Relaxed crystal structures

SbTeSe3 (P21/m), relaxed in vdW-DF-cx:
{"group": "P2_1/m", "cell": {"a": 6.393, "b": 4.271, "c": 10.773, "beta": 98.97}, "sites": [["Sb", "2e", 0.2493, 0.25, 0.0025], ["Te", "2e", 0.3668, 0.25, 0.3529], ["Se", "2e", 0.568, 0.25, 0.827], ["Se", "2e", 0.7396, 0.25, 0.4677], ["Se", "2e", 0.9322, 0.25, 0.1478]]}

Sr2AuSb (Fm-3m), relaxed in vdW-DF-cx:
{"group": "Fm-3m", "cell": {"a": 7.779}, "sites": [["Sr", "8c", 0.25, 0.25, 0.25], ["Au", "4a", 0, 0, 0], ["Sb", "4b", 0.5, 0.5, 0.5]]}

CuSbSe (Pmn21), relaxed in vdW-DF-cx:
{"group": "Pmn2_1", "cell": {"a": 3.811, "b": 5.22, "c": 6.32}, "sites": [["Cu", "2a", 0, 0.2177, 0], ["Sb", "2a", 0, 0.4616, 0.3703], ["Se", "2a", 0, 0.0531, 0.6265]]}

CuSbSe (Pnma), relaxed in vdW-DF-cx:
{"group": "Pnma", "cell": {"a": 12.201, "b": 4.115, "c": 5.86}, "sites": [["Cu", "4c", 0.1824, 0.25, 0.0558], ["Sb", "4c", 0.0204, 0.25, 0.3355], ["Se", "4c", 0.1779, 0.75, 0.8451]]}

InSb2Se3 (P-3m1), relaxed in vdW-DF-cx:
{"group": "P-3m1", "cell": {"a": 4.066, "c": 22.307}, "sites": [["In", "2c", 0, 0, 0.121], ["Sb", "2d", "1/3", "2/3", 0.2834], ["Sb", "2d", "1/3", "2/3", 0.5368], ["Se", "2c", 0, 0, 0.353], ["Se", "2d", "1/3", "2/3", 0.0625], ["Se", "2d", "1/3", "2/3", 0.7984]]}

ScSbTe (Pnma), relaxed in vdW-DF-cx:
{"group": "Pnma", "cell": {"a": 7.547, "b": 4.048, "c": 9.702}, "sites": [["Sc", "4c", 0.231, 0.25, 0.1593], ["Sb", "4c", 0.1214, 0.25, 0.4542], ["Te", "4c", 0.0681, 0.25, 0.8468]]}

ScSbTe (P4/nmm), relaxed in vdW-DF-cx:
{"group": "P4/nmm", "origin": 2, "cell": {"a": 4.136, "c": 8.684}, "sites": [["Sb", "2a", 0.75, 0.25, 0], ["Sc", "2c", 0.25, 0.25, 0.2735], ["Te", "2c", 0.25, 0.25, 0.6221]]}

IrSbSe4 (C2/m), relaxed in vdW-DF-cx:
{"group": "C2/m", "cell": {"a": 12.678, "b": 3.79, "c": 6.574, "beta": 119.01}, "sites": [["Ir", "2a", 0, 0, 0], ["Sb", "2d", 0, 0.5, 0.5], ["Se", "4i", 0.1343, 0, 0.8216], ["Se", "4i", 0.3785, 0, 0.7394]]}

IrSbSe4 (Pnma), relaxed in vdW-DF-cx:
{"group": "Pnma", "cell": {"a": 15.407, "b": 3.802, "c": 9.302}, "sites": [["Ir", "4c", 0.1729, 0.25, 0.2048], ["Sb", "4c", 0.0492, 0.25, 0.7929], ["Se", "4c", 0.0401, 0.25, 0.3507], ["Se", "4c", 0.2645, 0.25, 0.8395], ["Se", "4c", 0.3179, 0.25, 0.0831], ["Se", "4c", 0.3929, 0.25, 0.5574]]}
